Relaxed structures from a DFT study of Co(tmeda)(CH3)Cl adsorbed on Co(0001)

They can include metastable forms and reference structures, such as a clean host or a free molecule. Learned potentials proposed many of the starting structures, and made any amorphous part.

A slab (C7ClCo101H19N2, net moment 166.6 μB), relaxed in rev-vdW-DF2 with the first 50 atoms held:
130
Lattice="12.3913 0 0 -6.1956 10.7311 0 0 0 25" pbc="T T F"
Co 0 1.431 6
Co 2.478 1.431 6
Co 4.956 1.431 6
Co 7.435 1.431 6
Co 9.913 1.431 6
Co -1.239 3.577 6
Co 1.239 3.577 6
Co 3.717 3.577 6
Co 6.196 3.577 6
Co 8.674 3.577 6
Co -2.478 5.723 6
Co 0 5.723 6
Co 2.478 5.723 6
Co 4.957 5.723 6
Co 7.435 5.723 6
Co -3.717 7.87 6
Co -1.239 7.87 6
Co 1.239 7.87 6
Co 3.717 7.87 6
Co 6.196 7.87 6
Co -4.957 10.016 6
Co -2.478 10.016 6
Co 0 10.016 6
Co 2.478 10.016 6
Co 4.957 10.016 6
Co 1.239 0.715 8.001
Co 3.717 0.715 8.001
Co 6.196 0.715 8.001
Co 8.674 0.715 8.001
Co 11.152 0.715 8.001
Co 0 2.862 8.001
Co 2.478 2.862 8.001
Co 4.957 2.862 8.001
Co 7.435 2.862 8.001
Co 9.913 2.862 8.001
Co -1.239 5.008 8.001
Co 1.239 5.008 8.001
Co 3.717 5.008 8.001
Co 6.196 5.008 8.001
Co 8.674 5.008 8.001
Co -2.478 7.154 8.001
Co 0 7.154 8.001
Co 2.478 7.154 8.001
Co 4.957 7.154 8.001
Co 7.435 7.154 8.001
Co -3.717 9.3 8.001
Co -1.239 9.3 8.001
Co 1.239 9.3 8.001
Co 3.717 9.3 8.001
Co 6.196 9.3 8.001
Co -0.005 1.43 10.023
Co 2.481 1.432 10.033
Co 4.952 1.43 10.038
Co 7.424 1.436 10.015
Co 9.915 1.426 10.049
Co -1.245 3.58 10.037
Co 1.236 3.579 10.04
Co 8.672 3.577 10.04
Co -2.48 5.724 10.034
Co 0 5.726 10.038
Co -1.238 7.874 10.036
Co 1.236 7.876 10.035
Co 3.722 7.867 10.024
Co -2.485 10.012 10.048
Co -0.001 10.018 10.041
Co 2.484 10.019 10.048
Co 3.715 3.585 10.051
Co 6.193 3.588 10.051
Co 2.483 5.718 10.051
Co 4.954 5.719 10.069
Co 7.426 5.726 10.055
Co -3.721 7.873 10.056
Co 6.188 7.869 10.068
Co -4.956 10.008 10.056
Co 4.962 10.016 10.057
Co 1.236 0.748 11.955
Co 3.709 0.713 11.98
Co 6.187 0.718 11.975
Co 8.633 0.746 12.003
Co 11.163 0.726 12.031
Co 4.951 2.829 11.972
Co -0.007 2.866 11.967
Co 2.465 2.857 11.976
Co 7.437 2.861 11.973
Co 9.915 2.858 11.991
Co -1.236 5.002 11.981
Co 1.222 5.006 11.984
Co 3.678 4.985 12.044
Co 6.228 4.989 12.033
Co 8.689 5 11.97
Co -2.441 7.136 11.965
Co 0.002 7.155 11.978
Co 2.443 7.168 11.956
Co 4.923 7.161 12.007
Co 7.469 7.171 12.009
Co -3.717 9.31 12.036
Co -1.235 9.302 11.973
Co 1.244 9.312 11.992
Co 3.722 9.281 12.011
Co 6.205 9.306 12.033
C -4.93 8.56 13.635
Co 3.556 10.717 13.822
Cl 4.968 5.711 13.889
H 7.476 7.52 14.045
H 6.543 9.044 14.052
H -4.055 9.087 14.087
H 0.083 1.845 14.457
H 0.923 8.881 14.457
H 10.425 2.969 14.615
H 2.95 7.754 14.719
H 0.658 10.497 15.162
H 0.348 0.283 15.272
C 1.135 9.521 15.328
N 10.777 1.062 15.449
C -0.154 1.256 15.355
H 9.035 2.3 15.491
C 10.129 2.392 15.504
N 2.595 9.69 15.475
C 3.215 8.352 15.601
H 4.309 8.425 15.635
H 0.707 9.043 16.232
H 0.225 1.789 16.25
H 10.446 2.938 16.415
H 2.851 7.843 16.516
C 10.485 0.286 16.675
H 8.353 0.623 16.668
H 4.995 10.173 16.71
C 2.863 10.511 16.676
H 10.671 0.904 17.577
H 2.665 9.926 17.597

A slab (C7ClCo101H19N2, net moment 168.1 μB), relaxed in rev-vdW-DF2 with the first 50 atoms held:
130
Lattice="12.3913 0 0 -6.1956 10.7311 0 0 0 25" pbc="T T F"
Co 0 1.431 6
Co 2.478 1.431 6
Co 4.956 1.431 6
Co 7.435 1.431 6
Co 9.913 1.431 6
Co -1.239 3.577 6
Co 1.239 3.577 6
Co 3.717 3.577 6
Co 6.196 3.577 6
Co 8.674 3.577 6
Co -2.478 5.723 6
Co 0 5.723 6
Co 2.478 5.723 6
Co 4.957 5.723 6
Co 7.435 5.723 6
Co -3.717 7.87 6
Co -1.239 7.87 6
Co 1.239 7.87 6
Co 3.717 7.87 6
Co 6.196 7.87 6
Co -4.957 10.016 6
Co -2.478 10.016 6
Co 0 10.016 6
Co 2.478 10.016 6
Co 4.957 10.016 6
Co 1.239 0.715 8.001
Co 3.717 0.715 8.001
Co 6.196 0.715 8.001
Co 8.674 0.715 8.001
Co 11.152 0.715 8.001
Co 0 2.862 8.001
Co 2.478 2.862 8.001
Co 4.957 2.862 8.001
Co 7.435 2.862 8.001
Co 9.913 2.862 8.001
Co -1.239 5.008 8.001
Co 1.239 5.008 8.001
Co 3.717 5.008 8.001
Co 6.196 5.008 8.001
Co 8.674 5.008 8.001
Co -2.478 7.154 8.001
Co 0 7.154 8.001
Co 2.478 7.154 8.001
Co 4.957 7.154 8.001
Co 7.435 7.154 8.001
Co -3.717 9.3 8.001
Co -1.239 9.3 8.001
Co 1.239 9.3 8.001
Co 3.717 9.3 8.001
Co 6.196 9.3 8.001
Co -0.003 1.432 10.043
Co 2.477 1.435 10.047
Co 4.956 1.432 10.045
Co 7.433 1.43 10.047
Co 9.909 1.431 10.046
Co -1.241 3.577 10.041
Co 1.237 3.578 10.048
Co 3.716 3.578 10.048
Co 6.194 3.576 10.04
Co 8.672 3.576 10.036
Co -2.477 5.732 10.049
Co 0.001 5.724 10.046
Co 2.476 5.725 10.047
Co 4.951 5.722 10.042
Co 7.43 5.734 10.048
Co 1.237 7.872 10.044
Co 3.714 7.872 10.039
Co 6.202 7.865 10.049
Co -0.002 10.017 10.044
Co 2.474 10.019 10.047
Co 4.953 10.019 10.038
Co -3.718 7.872 10.071
Co -1.246 7.867 10.055
Co -4.951 10.017 10.05
Co -2.486 10.016 10.055
Co 1.231 0.732 11.983
Co 3.719 0.732 11.986
Co 6.195 0.723 11.991
Co 8.671 0.718 11.993
Co 11.145 0.722 11.988
Co -0.004 2.864 11.991
Co 2.477 2.867 11.994
Co 4.956 2.866 11.992
Co 7.427 2.858 11.983
Co 9.913 2.857 11.982
Co -1.232 4.998 11.979
Co 1.24 5.009 11.993
Co 3.715 5.01 11.993
Co 6.182 5.001 11.975
Co 8.669 4.978 11.958
Co -2.453 7.138 12.027
Co 7.412 7.142 12.029
Co 0.012 7.152 11.985
Co 2.478 7.156 11.989
Co 4.943 7.151 11.972
Co -3.724 9.335 12.024
Co -1.216 9.318 11.977
Co 1.242 9.302 11.99
Co 3.707 9.302 11.982
Co 6.165 9.32 11.962
Cl -3.729 7.841 14.001
H 7.987 4.878 14.393
H 5.68 8.159 14.393
H 5.909 5.93 14.819
H -2.763 4.953 15.09
C 8.596 4.628 15.278
H 8.574 3.53 15.409
C 5.381 8.349 15.436
H 4.28 8.259 15.502
H 5.681 9.371 15.706
C 5.737 5.992 15.908
H 4.666 5.763 16.076
Co -4.259 7.411 16.223
H 6.399 3.969 16.279
N 6.052 7.384 16.329
N 8.058 5.316 16.472
C 6.612 4.989 16.647
H -3.383 9.587 17.221
H -2.127 8.317 17.295
C -3.201 8.521 17.444
H -2.496 5.168 17.491
C 8.84 4.915 17.657
H 6.388 5.001 17.723
C 5.638 7.646 17.721
H 8.755 3.827 17.837
H 4.551 7.479 17.842
H 5.873 8.688 17.969
H 6.182 6.999 18.421
H 8.485 5.461 18.541
H -3.449 8.336 18.503

A slab (C7ClCo101H19N2, net moment 166 μB), relaxed in rev-vdW-DF2 with the first 50 atoms held:
130
Lattice="12.3913 0 0 -6.1956 10.7311 0 0 0 25" pbc="T T F"
Co 0 1.431 6
Co 2.478 1.431 6
Co 4.956 1.431 6
Co 7.435 1.431 6
Co 9.913 1.431 6
Co -1.239 3.577 6
Co 1.239 3.577 6
Co 3.717 3.577 6
Co 6.196 3.577 6
Co 8.674 3.577 6
Co -2.478 5.723 6
Co 0 5.723 6
Co 2.478 5.723 6
Co 4.957 5.723 6
Co 7.435 5.723 6
Co -3.717 7.87 6
Co -1.239 7.87 6
Co 1.239 7.87 6
Co 3.717 7.87 6
Co 6.196 7.87 6
Co -4.957 10.016 6
Co -2.478 10.016 6
Co 0 10.016 6
Co 2.478 10.016 6
Co 4.957 10.016 6
Co 1.239 0.715 8.001
Co 3.717 0.715 8.001
Co 6.196 0.715 8.001
Co 8.674 0.715 8.001
Co 11.152 0.715 8.001
Co 0 2.862 8.001
Co 2.478 2.862 8.001
Co 4.957 2.862 8.001
Co 7.435 2.862 8.001
Co 9.913 2.862 8.001
Co -1.239 5.008 8.001
Co 1.239 5.008 8.001
Co 3.717 5.008 8.001
Co 6.196 5.008 8.001
Co 8.674 5.008 8.001
Co -2.478 7.154 8.001
Co 0 7.154 8.001
Co 2.478 7.154 8.001
Co 4.957 7.154 8.001
Co 7.435 7.154 8.001
Co -3.717 9.3 8.001
Co -1.239 9.3 8.001
Co 1.239 9.3 8.001
Co 3.717 9.3 8.001
Co 6.196 9.3 8.001
Co 0.001 1.43 10.043
Co 2.475 1.431 10.05
Co 4.951 1.43 10.042
Co 7.431 1.429 10.036
Co 9.915 1.432 10.038
Co -1.238 3.576 10.043
Co 1.239 3.575 10.042
Co 3.712 3.579 10.04
Co 6.192 3.575 10.034
Co 8.675 3.575 10.039
Co -2.476 5.724 10.042
Co 0 5.72 10.039
Co 4.951 5.729 10.043
Co 7.435 5.723 10.034
Co -3.718 7.873 10.039
Co -1.241 7.872 10.038
Co 6.188 7.87 10.049
Co -4.962 10.016 10.048
Co -2.483 10.019 10.044
Co 0 10.014 10.04
Co 2.478 5.732 10.056
Co 1.246 7.869 10.058
Co 3.723 7.862 10.088
Co 2.482 10.009 10.053
Co 4.951 10.009 10.058
Co 1.235 0.716 11.99
Co 3.711 0.717 11.991
Co 6.185 0.73 11.979
Co 8.674 0.746 11.965
Co 11.153 0.736 11.978
Co 0 2.863 11.989
Co 2.478 2.868 11.99
Co 4.948 2.861 11.975
Co 7.433 2.861 11.972
Co 9.912 2.87 11.986
Co -1.243 5.005 11.988
Co 1.227 4.996 11.981
Co 3.714 5.012 11.989
Co 6.197 5.003 11.961
Co 8.68 5.008 11.972
Co -0.031 7.138 11.966
Co -2.484 7.154 11.984
Co 7.446 7.155 11.967
Co -3.72 9.3 11.987
Co -1.255 9.3 11.98
Co 1.199 9.326 11.994
Co 3.737 9.318 12.033
Co 6.197 9.293 12.004
Co 2.472 7.119 12.055
Co 4.991 7.137 12.078
Cl 2.384 8.611 13.892
H 6.713 5.15 14.034
Co 4.387 7.527 14.342
H 7.569 7.261 14.533
H 5.091 4.628 14.582
H 6.085 9.406 14.702
H 4.426 10.065 14.833
H 2.21 4.916 14.891
C 6.033 5.084 14.905
H 1.132 6.322 15.007
C 5.071 9.212 15.084
N 5.831 6.453 15.445
C 7.174 7.078 15.545
C 1.835 5.695 15.571
H 6.529 4.441 15.659
H 7.861 6.397 16.079
N 2.954 6.515 16.062
H 7.113 8.028 16.084
H 5.102 9.086 16.181
H 3.952 4.693 16.344
H 1.291 5.216 16.411
H 1.714 8.197 16.371
C 3.906 5.685 16.814
C 5.279 6.325 16.824
C 2.434 7.585 16.927
H 5.244 7.329 17.271
H 3.247 8.24 17.267
H 5.974 5.715 17.432
H 1.926 7.154 17.813
H 3.56 5.527 17.857

A slab (C7ClCo101H19N2, net moment 168 μB), relaxed in rev-vdW-DF2 with the first 50 atoms held:
130
Lattice="12.3913 0 0 -6.1956 10.7311 0 0 0 25" pbc="T T F"
Co 0 1.431 6
Co 2.478 1.431 6
Co 4.956 1.431 6
Co 7.435 1.431 6
Co 9.913 1.431 6
Co -1.239 3.577 6
Co 1.239 3.577 6
Co 3.717 3.577 6
Co 6.196 3.577 6
Co 8.674 3.577 6
Co -2.478 5.723 6
Co 0 5.723 6
Co 2.478 5.723 6
Co 4.957 5.723 6
Co 7.435 5.723 6
Co -3.717 7.87 6
Co -1.239 7.87 6
Co 1.239 7.87 6
Co 3.717 7.87 6
Co 6.196 7.87 6
Co -4.957 10.016 6
Co -2.478 10.016 6
Co 0 10.016 6
Co 2.478 10.016 6
Co 4.957 10.016 6
Co 1.239 0.715 8.001
Co 3.717 0.715 8.001
Co 6.196 0.715 8.001
Co 8.674 0.715 8.001
Co 11.152 0.715 8.001
Co 0 2.862 8.001
Co 2.478 2.862 8.001
Co 4.957 2.862 8.001
Co 7.435 2.862 8.001
Co 9.913 2.862 8.001
Co -1.239 5.008 8.001
Co 1.239 5.008 8.001
Co 3.717 5.008 8.001
Co 6.196 5.008 8.001
Co 8.674 5.008 8.001
Co -2.478 7.154 8.001
Co 0 7.154 8.001
Co 2.478 7.154 8.001
Co 4.957 7.154 8.001
Co 7.435 7.154 8.001
Co -3.717 9.3 8.001
Co -1.239 9.3 8.001
Co 1.239 9.3 8.001
Co 3.717 9.3 8.001
Co 6.196 9.3 8.001
Co -0.005 1.431 10.043
Co 2.473 1.434 10.035
Co 4.959 1.433 10.039
Co 7.436 1.43 10.045
Co -1.243 3.577 10.046
Co 1.235 3.579 10.043
Co 3.716 3.579 10.044
Co 6.196 3.577 10.044
Co 8.675 3.576 10.045
Co -0.003 5.722 10.044
Co 2.477 5.724 10.048
Co 4.954 5.723 10.045
Co 7.434 5.719 10.04
Co 1.239 7.872 10.044
Co 3.714 7.872 10.043
Co 6.19 7.872 10.036
Co -4.95 10.012 10.05
Co 2.476 10.019 10.045
Co 4.953 10.02 10.043
Co 9.911 1.432 10.05
Co -2.48 5.732 10.055
Co -3.715 7.873 10.06
Co -1.244 7.872 10.065
Co -2.48 10.011 10.06
Co -0.009 10.012 10.054
Co 1.228 0.727 11.974
Co 3.715 0.75 11.958
Co 6.2 0.732 11.984
Co 8.673 0.717 11.992
Co 11.151 0.716 11.993
Co -0.002 2.86 11.99
Co 2.472 2.87 11.981
Co 4.956 2.87 11.987
Co 7.432 2.862 11.991
Co 9.911 2.861 11.992
Co -1.235 4.996 11.986
Co 1.241 5.003 11.989
Co 3.715 5.008 11.995
Co 6.188 5.003 11.988
Co 8.662 4.995 11.985
Co -2.487 7.123 12.025
Co 0.024 7.14 11.974
Co 7.403 7.138 11.96
Co 2.483 7.155 11.989
Co 4.946 7.155 11.981
Co -3.739 9.312 12.027
Co -1.217 9.322 12.027
Co 1.251 9.303 11.985
Co 3.718 9.303 11.989
Co 6.182 9.303 11.975
Cl -2.468 8.593 13.996
H 2.669 0.698 14.419
H 7.022 7.874 14.396
H -5.442 10.1 14.85
H 4.303 0.859 15.111
C 3.234 1.027 15.305
H 3.054 2.11 15.446
C 6.774 7.622 15.439
H 5.673 7.549 15.519
H 7.224 6.651 15.686
C -5.594 10 15.94
H 5.706 10.075 16.119
Co -3.02 8.929 16.224
H 0.976 1.36 16.333
N 7.308 8.662 16.34
N 2.81 0.259 16.496
C 1.334 0.376 16.685
H -1.801 6.899 17.179
H -0.763 8.352 17.262
C -1.789 7.977 17.416
H 4.615 0.659 17.505
C 3.536 0.757 17.68
C 6.946 8.326 17.731
H 1.123 0.32 17.763
H 3.298 1.82 17.871
H 5.848 8.339 17.862
H 7.326 7.324 17.963
H -4.991 9.034 18.437
H -2.052 8.105 18.481
H 3.269 0.159 18.562
